Relaxed structures from a DFT study of an N dangling bond (backed by three Ga) near the interface of Al2SiO5 on GaN(0001)

They can include metastable forms and reference structures, such as a clean host or a free molecule. Learned potentials proposed many of the starting structures, and made any amorphous part.

A periodic cell (Al60Ga150H7N150O152Si30, net moment 1 μB), relaxed in HSE06:
549
Lattice="11.037 11.47 0 -11.92 11.47 0 0.5053 -0.5656 23.5528" pbc="T T T"
N -10.487 10.136 0.049
N 3.144 12.395 0.039
N 0.462 1.666 0.067
N 2.691 3.969 0.1
N -3.406 5.553 0.085
N -1.197 7.848 0.076
N -4.244 8.604 0.056
N 7.235 8.603 0.057
N 0.994 10.138 0.052
N -2.098 10.872 0.084
N 9.38 10.872 0.085
N 0.026 13.134 0.068
N 2.254 15.434 0.099
N -3.844 17.025 0.086
N -1.639 19.317 0.075
N -8.327 12.402 0.242
Ga 3.636 7.536 0.541
Ga -3.459 12.197 0.497
Ga 8.016 12.196 0.498
Ga -6.511 12.977 0.492
Ga 4.942 12.964 0.499
Ga 7.129 15.203 0.549
Ga 3.195 19.001 0.539
Ga 1.416 5.305 0.638
Ga -1.608 6.008 0.622
Ga -4.787 6.824 0.631
Ga -5.632 9.835 0.566
Ga 5.847 9.833 0.567
Ga -8.667 10.533 0.593
Ga 2.817 10.557 0.6
Ga -4.342 15.207 0.551
Ga -7.413 15.985 0.587
Ga 4.067 15.984 0.587
Ga 0.978 16.769 0.638
Ga -2.046 17.478 0.623
Ga -5.228 18.293 0.632
Ga -0.801 3.006 0.651
Ga 0.585 8.334 0.665
Ga -2.545 9.083 0.729
Ga -11.812 11.382 0.723
Ga -0.333 11.381 0.724
Ga -9.704 13.687 0.71
Ga 1.801 13.663 0.698
Ga -1.234 14.474 0.652
Ga 0.143 19.801 0.664
Ga -2.986 20.553 0.73
N -3.882 3.741 2.518
N -7.863 7.562 2.537
N 3.615 7.563 2.538
N -5.633 9.882 2.531
N 5.846 9.882 2.533
N -3.449 12.16 2.481
N 8.027 12.16 2.482
N -6.516 12.92 2.488
N 4.954 12.916 2.481
N -4.321 15.212 2.519
N -0.794 2.981 2.597
N 1.425 5.299 2.589
N -1.655 6.041 2.578
N -4.758 6.81 2.587
N 0.56 8.335 2.596
N -2.534 9.101 2.644
N -8.724 10.612 2.566
N 2.757 10.619 2.561
N -11.826 11.38 2.64
N -0.347 11.38 2.64
N -9.639 13.672 2.636
N 1.85 13.663 2.621
N -1.231 14.451 2.597
N -7.411 15.97 2.558
N 4.068 15.968 2.557
N 0.985 16.766 2.588
N -2.095 17.511 2.578
N -5.199 18.28 2.588
N 0.119 19.804 2.595
N -2.975 20.571 2.645
Ga -2.572 2.469 3.176
Ga 2.75 4.005 3.204
Ga -0.338 4.768 3.218
Ga -3.435 5.525 3.185
Ga -6.534 6.288 3.174
Ga 4.944 6.29 3.175
Ga 1.883 7.066 3.238
Ga -1.206 7.818 3.236
Ga -4.324 8.594 3.207
Ga 7.154 8.594 3.208
Ga -7.397 9.338 3.181
Ga 4.079 9.341 3.18
Ga -10.479 10.116 3.242
Ga 1.003 10.117 3.24
Ga -2.129 10.899 3.227
Ga 9.348 10.899 3.227
Ga -5.203 11.656 3.172
Ga 6.272 11.658 3.171
Ga -8.277 12.397 3.19
Ga 3.203 12.395 3.199
Ga -3.011 13.939 3.176
Ga -6.086 14.704 3.167
Ga 5.391 14.699 3.164
Ga 2.309 15.468 3.198
Ga -0.777 16.238 3.218
Ga -3.875 16.997 3.186
Ga 1.443 18.534 3.236
Ga -1.647 19.287 3.236
Ga 0.519 1.702 3.26
Ga 0.086 13.172 3.253
N -2.556 2.464 5.133
N -3.432 5.525 5.143
N -6.532 6.291 5.133
N 4.946 6.292 5.134
N -7.406 9.351 5.144
N 4.072 9.352 5.144
N -5.199 11.653 5.133
N 6.278 11.653 5.133
N -2.997 13.934 5.133
N -6.086 14.702 5.126
N 5.392 14.7 5.124
N -3.872 16.995 5.143
N 0.535 1.696 5.202
N 2.744 3.992 5.16
N -0.335 4.76 5.163
N 1.869 7.064 5.182
N -1.211 7.83 5.181
N -4.322 8.595 5.159
N 7.156 8.595 5.16
N -10.491 10.122 5.188
N 0.989 10.123 5.187
N -2.115 10.892 5.172
N 9.364 10.892 5.173
N -8.288 12.402 5.153
N 3.19 12.402 5.158
N 0.097 13.166 5.198
N 2.302 15.46 5.156
N -0.776 16.23 5.163
N 1.428 18.534 5.181
N -1.652 19.3 5.182
Ga 0.093 -0.09 5.832
Ga 2.312 2.21 5.809
Ga -0.794 2.979 5.789
Ga -3.882 3.737 5.766
Ga 4.511 4.512 5.773
Ga 1.431 5.273 5.796
Ga -1.662 6.038 5.777
Ga -4.771 6.801 5.767
Ga 6.708 6.801 5.767
Ga -7.835 7.568 5.796
Ga 3.644 7.569 5.797
Ga 0.556 8.343 5.827
Ga -2.555 9.101 5.795
Ga 8.924 9.101 5.795
Ga -5.649 9.868 5.789
Ga 5.829 9.868 5.788
Ga -8.722 10.621 5.817
Ga 2.756 10.62 5.82
Ga -0.347 11.381 5.83
Ga -3.438 12.161 5.794
Ga 8.04 12.161 5.794
Ga -6.529 12.926 5.776
Ga 4.951 12.926 5.778
Ga 1.87 13.68 5.81
Ga -1.233 14.448 5.787
Ga -4.322 15.208 5.766
Ga 4.069 15.98 5.771
Ga 0.991 16.742 5.794
Ga -2.103 17.507 5.777
Ga 0.115 19.813 5.827
N -0.785 2.978 7.738
N -3.88 3.734 7.719
N 4.502 4.512 7.726
N 1.434 5.276 7.743
N -1.65 6.039 7.719
N -4.776 6.799 7.717
N 6.703 6.798 7.718
N -7.834 7.565 7.741
N 3.644 7.565 7.742
N -2.55 9.096 7.748
N 8.928 9.096 7.748
N -5.654 9.871 7.742
N 5.824 9.871 7.742
N -3.426 12.159 7.743
N 8.053 12.159 7.743
N -6.539 12.933 7.725
N 4.939 12.933 7.726
N -1.225 14.448 7.737
N -4.321 15.204 7.72
N 4.06 15.982 7.724
N 0.993 16.745 7.741
N -2.091 17.509 7.719
N 0.086 -0.095 7.795
N 2.304 2.205 7.779
N 0.566 8.359 7.779
N -8.732 10.617 7.783
N 2.746 10.617 7.784
N -0.355 11.376 7.794
N 1.863 13.675 7.78
N 0.125 19.829 7.779
Ga -3.429 5.535 8.305
Ga -5.206 11.668 8.343
Ga 6.273 11.667 8.344
Ga -3.87 17.005 8.305
Ga 0.522 1.699 8.39
Ga -2.545 2.475 8.373
Ga 2.751 4.006 8.389
Ga -0.328 4.761 8.355
Ga -6.535 6.282 8.397
Ga 4.943 6.282 8.398
Ga 1.887 7.059 8.386
Ga -1.207 7.825 8.359
Ga -4.327 8.581 8.358
Ga 7.152 8.582 8.358
Ga -7.41 9.329 8.424
Ga 4.068 9.329 8.425
Ga -2.131 10.87 8.421
Ga 9.347 10.87 8.422
Ga -8.28 12.394 8.407
Ga 3.198 12.394 8.407
Ga 0.081 13.168 8.39
Ga -2.986 13.945 8.372
Ga -6.099 14.719 8.36
Ga 5.379 14.719 8.36
Ga 2.31 15.476 8.389
Ga -0.769 16.23 8.354
Ga 1.446 18.529 8.385
Ga -1.648 19.295 8.359
Ga -10.489 10.139 8.468
Ga 0.989 10.139 8.469
N -3.406 5.547 10.23
N -3.848 17.017 10.23
N -2.531 2.492 10.333
N -0.313 4.755 10.305
N 1.893 7.054 10.318
N -1.173 7.812 10.296
N -4.339 8.569 10.297
N 7.14 8.569 10.297
N -5.211 11.698 10.267
N 6.267 11.698 10.267
N -2.972 13.962 10.332
N -6.107 14.736 10.307
N 5.372 14.736 10.307
N -0.754 16.225 10.304
N 1.452 18.524 10.317
N -1.614 19.282 10.296
N 0.503 1.694 10.354
N 2.738 4.005 10.358
N -6.541 6.258 10.356
N 4.938 6.258 10.357
N -7.41 9.299 10.377
N 4.068 9.299 10.378
N -2.171 10.861 10.4
N 9.307 10.86 10.401
N -8.282 12.387 10.377
N 3.197 12.387 10.377
N 0.061 13.164 10.354
N 2.297 15.475 10.357
N -10.502 10.172 10.482
N 0.976 10.172 10.483
Ga -1.649 6.04 10.847
Ga -2.091 17.509 10.846
Ga 2.286 2.205 10.883
Ga -3.882 3.794 10.851
Ga -4.761 6.777 10.883
Ga 6.717 6.777 10.883
Ga 0.579 8.323 10.94
Ga -5.636 9.884 10.895
Ga 5.842 9.884 10.895
Ga -6.518 12.939 10.935
Ga 4.961 12.939 10.935
Ga 1.845 13.675 10.883
Ga -4.323 15.264 10.851
Ga 0.138 19.793 10.938
Ga -0.779 3.007 10.973
Ga 4.497 4.506 11.04
Ga 1.43 5.301 10.955
Ga -2.571 9.019 10.994
Ga 8.908 9.019 10.994
Ga -0.436 11.409 11.042
Ga 11.042 11.409 11.042
Ga -3.483 12.187 10.958
Ga 7.996 12.187 10.958
Ga -1.22 14.477 10.973
Ga 4.055 15.977 11.039
Ga 0.988 16.771 10.954
Ga -7.844 7.521 11.104
Ga 3.635 7.521 11.106
Ga -8.666 10.593 11.108
Ga 2.813 10.593 11.108
H -2.456 8.66 12.48
H -2.898 20.127 12.479
O -5.473 10.341 12.607
O 6.005 10.341 12.607
O 2.232 2.092 12.744
O -3.907 3.83 12.699
O -1.686 5.672 12.691
O -4.629 6.408 12.669
O 0.953 8.186 12.749
O 1.791 13.561 12.744
O -4.349 15.3 12.699
O -2.128 17.141 12.69
O -5.071 17.877 12.669
O 0.514 19.656 12.747
O -3.578 12.559 12.827
O 7.901 12.559 12.827
O -6.466 13.294 12.796
O 5.013 13.294 12.796
O -0.396 0.382 12.895
O -0.373 3.161 12.879
O 4.156 4.162 12.913
O 1.179 5.456 12.856
O 3.557 7.073 12.882
O -8.188 10.455 12.877
O 3.29 10.457 12.878
O -0.838 11.852 12.895
O -0.814 14.631 12.878
O 3.715 15.631 12.911
O 0.738 16.926 12.854
O 3.116 18.542 12.88
Al -4.81 13.736 13.414
Al 6.669 13.736 13.414
Al 0.614 1.781 13.511
Al -0.344 4.835 13.485
Al -3.283 5.431 13.498
Al 0.173 13.25 13.511
Al -0.784 16.304 13.483
Al -3.724 16.901 13.497
Al -8.057 13.712 13.6
Al 3.422 13.711 13.599
Al 2.151 6.65 13.786
Al 1.71 18.119 13.784
Al -2.419 11.66 13.878
Al 9.06 11.661 13.877
O -3.336 10.096 14
O 8.143 10.096 13.999
Si -5.021 10.077 14.091
Si 6.458 10.077 14.09
Si 0.552 8.817 14.18
Si 0.111 20.286 14.178
Al -5.118 7.042 14.271
Al 6.361 7.042 14.272
Si 4.278 4.765 14.442
O -10.141 10.196 14.446
O 1.338 10.196 14.447
Si -8.611 10.801 14.375
Si 2.867 10.802 14.376
Si 3.838 16.235 14.44
O -0.983 8.883 14.473
O -1.424 20.352 14.469
O -3.346 7.037 14.607
O -5.525 8.647 14.615
O 5.954 8.647 14.615
O -8.467 12.37 14.644
O 3.012 12.371 14.647
O -3.787 18.507 14.607
O 5.56 5.603 14.829
Al -2.643 8.636 14.84
Al 8.836 8.636 14.838
O 5.119 17.073 14.828
O -2.711 4.485 14.869
O -3.154 15.955 14.869
O 2.953 5.51 15.097
O 1.156 7.534 15.07
O -4.803 13.872 15.086
O 6.676 13.873 15.086
O -7.825 14.723 15.131
O 3.655 14.723 15.13
O 2.513 16.979 15.095
O 0.715 19.003 15.068
O 0.782 1.718 15.184
O -5.435 11.18 15.161
O 6.044 11.18 15.161
O 0.34 13.186 15.183
O -0.281 5.252 15.261
O -0.723 16.72 15.259
O -2.202 12.229 15.456
O 9.277 12.228 15.456
O -7.921 10.286 15.832
O 3.559 10.287 15.833
Si -1.707 4.761 16.025
Si -2.149 16.231 16.024
Al 0.107 6.759 16.43
O -2.863 9.239 16.408
O 8.617 9.24 16.406
Al -0.334 18.227 16.427
Al 1.083 0.84 16.574
Al -6.302 11.094 16.644
Al 5.178 11.093 16.644
Al 0.642 12.308 16.573
Si -5.236 13.907 16.582
Si 6.242 13.906 16.581
Al -8.271 13.869 16.741
Al 3.207 13.868 16.738
O -1.371 3.374 16.849
O -6.6 12.987 16.838
O 4.879 12.986 16.837
O -1.812 14.844 16.847
O -10.694 10.594 16.882
O 0.785 10.592 16.883
O 1.767 3.514 16.963
Al 2.779 5.04 16.963
O -1.775 6.114 16.954
Al -2.424 12.825 17.006
Al 9.055 12.822 17.007
O 1.327 14.983 16.958
Al 2.338 16.509 16.961
O -2.217 17.584 16.952
O -5.32 15.355 17.229
O 6.16 15.354 17.231
O -9.214 12.459 17.3
O 2.265 12.458 17.301
O 1.471 6.187 17.416
O -0.304 8.162 17.387
Al -8.813 10.642 17.382
Al 2.666 10.641 17.383
O 1.03 17.655 17.413
O -0.746 19.632 17.381
O -4.133 13.086 17.537
O 7.346 13.084 17.536
Al 0.231 3.246 17.691
O 4.006 3.882 17.745
O 3.896 6.606 17.7
Al -0.209 14.716 17.688
O 3.564 15.349 17.743
O 3.454 18.073 17.696
O -4.764 6.77 17.753
O 6.715 6.77 17.754
Si -3.326 9.699 17.826
Si 8.153 9.699 17.825
O -4.936 10.133 17.77
O 6.543 10.133 17.767
O -0.169 1.393 17.873
O -0.61 12.862 17.872
Si 0.407 9.43 17.967
Si -0.036 20.899 17.963
Al -3.04 6.731 18.228
O -9.444 9.054 18.184
O 2.036 9.056 18.188
O -7.258 10.798 18.202
O 4.222 10.799 18.204
O -2.542 11.187 18.225
O 8.936 11.188 18.224
Al -3.481 18.2 18.227
Al 1.978 18.792 18.448
Si -6.158 6.888 18.531
Si 5.322 6.891 18.533
Al 2.419 7.324 18.452
Al -6.365 15.548 18.601
Al 5.112 15.544 18.601
O -3.021 8.441 18.809
O 8.458 8.441 18.807
O -0.16 4.099 19.149
O -0.599 15.568 19.146
Al -6.036 10.052 19.214
Al 5.447 10.054 19.214
O -0.222 10.202 19.201
Al -1.162 11.622 19.247
Al 10.317 11.621 19.248
O -0.668 21.667 19.198
O -2.636 5.312 19.273
O -6.512 8.296 19.274
O 4.972 8.3 19.277
O -3.074 16.781 19.271
Al -4.377 13.202 19.399
Al 7.099 13.199 19.398
O -2.314 2.546 19.465
O -2.75 14.014 19.462
O 5.372 5.579 19.559
O -5.718 14.29 19.648
O 5.753 14.282 19.648
O 4.93 17.046 19.557
Si -1.706 4.089 19.661
Si -2.144 15.558 19.659
O 6.66 11.548 19.978
O -4.82 11.553 19.98
O 2.071 6.958 20.055
O 1.63 18.423 20.05
O -0.789 0.904 20.898
O -1.229 12.372 20.9
O -6.124 10.009 21.072
O 5.349 10.018 21.077
O 1.42 2.571 21.327
O -1.341 3.816 21.289
O 2.321 4.728 21.329
O -2.087 7.303 21.318
O -10.191 11.09 21.311
O 1.302 11.095 21.317
O -4.251 13.459 21.349
O 7.222 13.45 21.349
O 0.979 14.039 21.327
O -1.779 15.286 21.287
O 1.881 16.197 21.328
O -2.529 18.77 21.318
O -5.128 7.486 21.357
O 6.348 7.492 21.361
O -8.558 9.027 21.379
O 2.924 9.037 21.379
O -3.445 9.841 21.353
O 8.033 9.84 21.354
O -7.302 14.129 21.427
O 4.167 14.091 21.425
Al -2.04 2.146 21.529
Al -5.818 5.869 21.516
Al 5.662 5.872 21.517
O 0.296 6.032 21.489
Si 2.41 6.357 21.504
O 4.046 6.679 21.515
Al -6.874 8.431 21.535
Al 4.606 8.434 21.542
O 0.231 8.649 21.469
Si -4.727 10.791 21.478
Si 6.753 10.792 21.482
Al -2.478 13.617 21.531
Si -5.672 14.419 21.516
Si 5.798 14.404 21.519
O 6.249 15.947 21.508
O -5.212 15.96 21.508
O -0.142 17.502 21.49
Si 1.967 17.828 21.502
O 3.604 18.145 21.513
O -0.211 20.116 21.467
Al 0.466 4.235 21.597
Al 0.027 15.704 21.598
Al -3.553 8.128 21.71
Al 7.926 8.127 21.713
Al 0.834 0.992 21.763
Al 3.05 3.208 21.808
Si -9.961 9.591 21.827
Si 1.519 9.591 21.831
Al 0.391 12.461 21.765
Al 2.609 14.679 21.808
Si -0.603 7.318 21.874
Si -1.045 18.787 21.873
H -2.94 5.001 22.62
H -1.587 10.226 22.62
H 9.89 10.226 22.622
H 3.596 11.83 22.574
H -3.38 16.473 22.621
N -4.741 11.127 23.251
N 6.735 11.126 23.255
N -2.014 1.933 23.429
N 2.313 6.527 23.38
N -2.451 13.404 23.431
N -5.598 14.17 23.422
N 5.873 14.159 23.423
N 1.872 17.994 23.38
N 0.21 4.174 23.531
N -6.006 5.713 23.539
N 5.471 5.715 23.54
N -6.847 8.735 23.499
N 4.629 8.741 23.505
N -0.229 15.643 23.53
